Relaxed structures: P63/m Si3N4(11-20) on I-42d CuBS2(101)

2 cells of Si3N4(11-20) on 3 of CuBS2(101), with [0001] along [11-1]; the film is strained by +3.8% and −3.1% in the plane and −0.4% along its normal. The learned potential PET-MAD placed the film on the substrate, for up to three pairs of terminations. DFT then relaxed up to 6 Å on each side of the interface, with the rest of the substrate held and the rest of the film rigid, and the same atoms of each slab alone.

The strained slab of P63/m Si3N4(11-20) alone (80 N and 60 Si atoms), relaxed in r2SCAN+rVV10:
140
Lattice="-2.4872 5.1469 0 -12.4358 -5.1469 0 0 0 33.6" pbc="T T F"
N -5.436 1.054 6.834
Si -5.547 -0.777 6.942
Si -6.951 2.124 6.933
Si -3.992 1.714 7.437
N -4.069 -1.456 7.585
N -2.661 0.828 7.859
N -3.871 3.304 7.854
N -6.757 -1.12 8.058
N -7.995 1.431 8.057
Si -2.694 -0.83 8.227
Si -6.589 -2.638 8.939
Si -7.828 -0.062 8.926
N -12.697 -3.51 9.161
N -8.125 -3.23 9.191
N -13.956 -0.906 9.161
N -9.362 -0.663 9.189
Si -1.826 1.221 9.437
Si -3.021 3.634 9.426
N -2.013 -0.542 9.94
N -3.084 2.104 10.218
N -5.707 -2.241 10.422
N -6.948 0.333 10.416
Si -11.807 -3.129 10.566
Si -13.053 -0.552 10.569
N -10.342 -4.012 10.718
N -11.587 -1.44 10.711
Si -8.741 -3.362 10.761
Si -9.985 -0.79 10.758
Si -5.956 -0.773 11.293
Si -7.197 1.797 11.293
N -4.343 -0.069 11.47
N -5.581 2.496 11.466
N -8.902 -1.862 11.602
Si -2.876 -0.957 11.552
N -10.145 0.71 11.601
Si -4.079 1.633 11.572
N -12.884 -3.606 11.891
N -14.112 -1.02 11.906
Si -0.231 0.063 12.723
Si -1.486 2.634 12.723
N -6.577 -0.979 12.905
N -1.861 -0.569 12.889
N -7.82 1.594 12.904
N -3.104 2.007 12.938
Si -8.207 -1.594 13.142
Si -9.45 0.98 13.142
N -8.056 -3.101 13.96
N -9.3 -0.528 13.96
N -11.962 -4.804 14.271
N -13.206 -2.231 14.271
N -4.11 -1.444 14.336
Si -5.619 -0.574 14.302
N -5.353 1.129 14.336
Si -6.863 2 14.302
Si -2.502 -0.782 14.517
Si -3.746 1.791 14.517
Si -12.153 -3.316 15.112
Si -13.397 -0.743 15.112
Si -9.038 -3.523 15.328
N -10.547 -2.651 15.291
Si -10.281 -0.95 15.328
N -11.79 -0.078 15.291
N -2.688 0.708 15.356
N -3.932 3.282 15.356
N -6.606 -0.996 15.667
N -7.85 1.578 15.667
Si -6.451 -2.502 16.487
Si -7.695 0.072 16.487
N -12.809 -3.545 16.701
N -8.066 -3.125 16.709
N -14.052 -0.972 16.701
N -9.309 -0.552 16.709
Si -1.989 0.98 16.924
Si -3.232 3.553 16.924
N -1.839 -0.528 17.741
N -3.082 2.046 17.741
N -10.328 -4.018 18.118
Si -11.837 -3.147 18.084
N -5.744 -2.231 18.052
N -11.571 -1.444 18.118
Si -13.081 -0.574 18.084
N -6.988 0.343 18.052
Si -8.72 -3.356 18.299
Si -9.964 -0.782 18.299
Si -5.935 -0.743 18.893
Si -7.179 1.831 18.893
N -8.906 -1.865 19.137
Si -2.82 -0.95 19.109
N -4.329 -0.078 19.073
N -10.149 0.708 19.137
Si -4.063 1.624 19.109
N -5.572 2.496 19.073
N -12.824 -3.569 19.449
N -14.068 -0.996 19.449
Si -0.233 0.072 20.269
Si -1.477 2.645 20.269
N -6.591 -0.972 20.482
N -1.848 -0.552 20.491
N -7.834 1.602 20.482
N -3.091 2.022 20.491
Si -8.216 -1.598 20.704
Si -9.459 0.975 20.704
N -8.039 -3.096 21.508
N -9.282 -0.523 21.508
N -11.938 -4.794 21.798
N -13.181 -2.22 21.798
Si -5.596 -0.579 21.835
Si -6.84 1.994 21.835
N -4.107 -1.453 21.86
N -5.351 1.12 21.86
Si -2.517 -0.768 22.084
Si -3.76 1.805 22.084
Si -12.128 -3.308 22.675
Si -13.371 -0.735 22.675
N -10.519 -2.663 22.82
N -11.763 -0.09 22.82
Si -9.027 -3.539 22.928
Si -10.271 -0.965 22.928
N -2.777 0.693 22.949
N -4.021 3.266 22.949
N -6.492 -0.992 23.279
N -7.736 1.581 23.279
Si -6.532 -2.596 23.955
Si -7.775 -0.023 23.955
N -12.833 -3.483 24.206
N -14.077 -0.91 24.206
N -8.046 -3.154 24.266
N -9.289 -0.581 24.266
Si -1.931 1.066 24.45
Si -3.175 3.64 24.45
N -1.809 -0.458 25.305
N -3.052 2.115 25.305
N -5.674 -2.237 25.582
N -6.918 0.336 25.582
Si -5.601 -0.618 25.918
Si -6.845 1.956 25.918
Si -2.635 -0.821 26.741
N -4.256 -0.008 26.663
Si -3.879 1.752 26.741
N -5.5 2.565 26.663
